Relaxed point defects in LaRu2SnN (Cmcm)

Each is one defect in a periodic cell, named by the atoms that it adds and removes. Nearby atoms may have rearranged, and its site needn't be the most stable one. Unless it was free, the lattice is the bulk crystal's, which may come from another functional.

One interstitial He atom (HeLa10N10Ru20Sn10), relaxed in r2SCAN with the lattice free:
51
Lattice="2.0866 5.8332 7.5013 -4.1785 0.0172 -15.0142 -8.338 -0.0039 7.5018" pbc="T T T"
Ru -4.195 1.752 -11.7
La -6.268 0.568 -9.407
Sn -4.207 3.154 -9.43
Ru -8.288 1.74 -7.096
Ru -4.204 1.766 -7.126
Sn -2.116 2.639 -5.691
Sn -6.259 2.642 -5.624
La -4.198 5.228 -5.647
Ru -8.355 1.8 -4.152
Ru -4.173 1.758 -4.187
N -6.245 5.826 -3.781
N -2.134 5.803 -3.772
N -8.322 0.015 -3.736
Ru -6.271 4.044 -3.354
Ru -2.131 4.007 -3.369
La -6.286 0.584 -1.899
La -2.113 0.568 -1.912
Sn -4.189 3.139 -1.892
Sn -8.36 3.219 -1.859
La -10.43 0.607 -1.841
Ru -10.516 4.053 -0.456
Ru -6.214 4.017 -0.41
Ru -2.099 4.024 -0.441
He -8.359 5.812 -0.026
N -6.103 5.792 0.002
N -2.108 5.81 -0.029
Ru -8.347 1.762 0.392
Ru -4.188 1.755 0.401
Ru -0.074 1.762 0.37
Sn -6.266 2.612 1.881
Sn -2.099 2.64 1.852
La -4.175 5.211 1.871
La -0.002 5.195 1.859
La -8.339 5.141 2.122
Ru -8.391 1.731 3.303
Ru -4.157 1.772 3.329
N -2.101 5.806 3.731
Ru -2.115 4.021 4.146
Ru -6.234 4.044 4.158
La -6.286 0.634 5.339
Sn -8.36 3.163 5.58
Sn -4.172 3.14 5.651
Ru -6.279 4.013 7.07
Ru -2.084 4.012 7.085
N -6.27 5.804 7.481
N -2.093 5.802 7.49
N 1.902 5.82 7.459
Sn -6.265 2.556 9.321
La -4.195 5.168 9.303
N -6.304 5.76 11.198
Ru -6.271 3.975 11.614
